Relaxed point defects in Ba2SiTe4 (P21/m)

Each is one defect in a periodic cell, named by the atoms that it adds and removes. Nearby atoms may have rearranged, and its site needn't be the most stable one. Unless it was free, the lattice is the bulk crystal's, which may come from another functional.

Si in place of one Te atom (Ba16Si9Te31, charge -2), loosely relaxed in r2SCAN+rVV10:
56
Lattice="-4.361 7.6052 -9.124 -4.361 -7.6052 -9.124 -14.9675 0 -0.0143" pbc="T T T"
Te -20.609 -0.035 -15.834
Te -13.223 -0.018 -15.844
Te -16.705 1.914 -14.916
Si -9.121 1.904 -14.679
Ba -15.927 -1.76 -14.434
Ba -8.385 -1.505 -14.403
Ba -19.754 1.884 -13.064
Ba -11.954 1.898 -13.109
Te -11.356 -1.863 -12.583
Te -18.861 -1.95 -12.538
Te -14.817 -3.816 -11.746
Te -14.743 3.74 -11.704
Te -7.386 -3.864 -11.558
Te -14.809 0.083 -11.629
Te -7.348 3.753 -11.588
Te -7.317 0.044 -11.549
Si -13.381 -1.883 -11.099
Si -13.367 5.715 -11.083
Si -5.902 -1.943 -11
Si -5.887 5.691 -10.964
Te -18.033 -5.679 -9.72
Te -10.804 -5.726 -9.747
Te -10.732 1.875 -9.717
Te -18.173 1.95 -9.744
Ba -17.034 -1.982 -9.578
Ba -9.601 -1.922 -9.593
Ba -17.039 5.709 -9.558
Ba -9.587 5.73 -9.596
Ba -14.254 -5.646 -8.744
Ba -6.634 1.914 -8.672
Ba -14.196 1.959 -8.707
Te -13.032 -1.944 -8.607
Te -13.027 5.633 -8.585
Ba -6.307 -5.669 -8.48
Te -5.473 -1.84 -8.529
Te -5.489 5.659 -8.472
Si -10.318 -5.684 -7.285
Si -17.853 1.841 -7.236
Si -10.362 1.895 -7.236
Si -17.958 -5.707 -6.949
Te -8.855 -3.754 -6.702
Te -16.334 -0.054 -6.692
Te -8.91 -0.047 -6.674
Te -8.94 3.862 -6.665
Te -16.286 -3.766 -6.65
Te -16.537 3.843 -6.573
Te -4.886 1.558 -5.729
Te -12.377 1.845 -5.748
Ba -3.992 -2.124 -5.282
Ba -11.561 -1.941 -5.301
Ba -7.801 1.909 -3.895
Ba -15.301 1.893 -3.794
Te -14.491 -1.881 -3.386
Te -6.987 -1.77 -3.442
Te -10.484 0.034 -2.518
Te -2.952 0.05 -2.375

Si in place of one Te atom (Ba16Si9Te31, charge -1, atomic moments summing to 0.3 μB), relaxed in r2SCAN+rVV10:
56
Lattice="-4.361 7.6052 -9.124 -4.361 -7.6052 -9.124 -14.9675 0 -0.0143" pbc="T T T"
Te -20.571 -0.042 -15.844
Te -13.145 0.007 -15.807
Te -16.701 1.88 -14.897
Si -9.17 1.801 -14.796
Ba -15.915 -1.746 -14.427
Ba -8.324 -1.611 -14.362
Ba -12.018 1.993 -13.084
Ba -19.714 1.9 -13.042
Te -11.37 -1.981 -12.609
Te -18.85 -1.873 -12.505
Te -14.904 -3.822 -11.73
Te -14.726 0.094 -11.655
Te -14.819 3.755 -11.699
Te -7.366 -3.805 -11.582
Te -7.412 3.772 -11.582
Te -7.302 0.087 -11.497
Si -13.387 -1.927 -11.121
Si -13.37 5.681 -11.052
Si -5.883 -1.89 -10.965
Si -5.886 5.673 -10.984
Te -18.089 -5.808 -9.73
Te -10.78 -5.799 -9.739
Te -18.15 1.774 -9.699
Te -10.736 1.762 -9.74
Ba -17.005 -1.902 -9.553
Ba -9.624 -1.871 -9.621
Ba -17.043 5.731 -9.582
Ba -9.574 5.789 -9.594
Ba -14.252 -5.587 -8.708
Ba -14.166 1.939 -8.723
Ba -6.433 -5.542 -8.576
Te -13.08 -1.988 -8.61
Ba -6.6 1.966 -8.646
Te -12.996 5.544 -8.573
Te -5.458 -1.95 -8.493
Te -5.478 5.553 -8.502
Si -10.322 -5.712 -7.275
Si -10.353 1.869 -7.266
Si -17.798 1.853 -7.202
Si -17.985 -5.808 -7.11
Te -8.951 -3.712 -6.73
Te -8.832 -0.028 -6.679
Te -16.447 3.867 -6.659
Te -8.988 3.874 -6.706
Te -16.511 -3.795 -6.618
Te -16.276 -0.044 -6.61
Te -12.356 1.781 -5.758
Te -4.832 1.79 -5.671
Ba -11.543 -1.845 -5.281
Ba -4.014 -1.842 -5.223
Ba -7.85 1.936 -3.906
Ba -15.283 1.975 -3.827
Te -14.504 -1.979 -3.409
Te -7.006 -1.86 -3.441
Te -10.425 0.053 -2.451
Te -2.882 0.09 -2.356
